Relaxed crystal structures

BaZnB2O5 (C2), relaxed in HSE06:
{"group": "C2", "cell": {"a": 6.279, "b": 9.192, "c": 4.218, "beta": 98.58}, "sites": [["Ba", "2a", 0, 0, 0], ["Zn", "2b", 0, 0.4053, 0.5], ["B", "4c", 0.1733, 0.6929, 0.3766], ["O", "2b", 0, 0.7592, 0.5], ["O", "4c", 0.2004, 0.28, 0.7775], ["O", "4c", 0.2142, 0.5487, 0.4108]]}

BaTm2ZnO5 (Pnma), relaxed in HSE06:
{"group": "Pnma", "cell": {"a": 12.164, "b": 5.635, "c": 6.987}, "sites": [["Ba", "4c", 0.1012, 0.25, 0.0784], ["Tm", "4c", 0.2082, 0.25, 0.6205], ["Tm", "4c", 0.4259, 0.25, 0.9003], ["Zn", "4c", 0.3494, 0.25, 0.3091], ["O", "4c", 0.3984, 0.25, 0.5782], ["O", "8d", 0.0663, 0.5004, 0.6625], ["O", "8d", 0.2247, 0.5004, 0.3609]]}
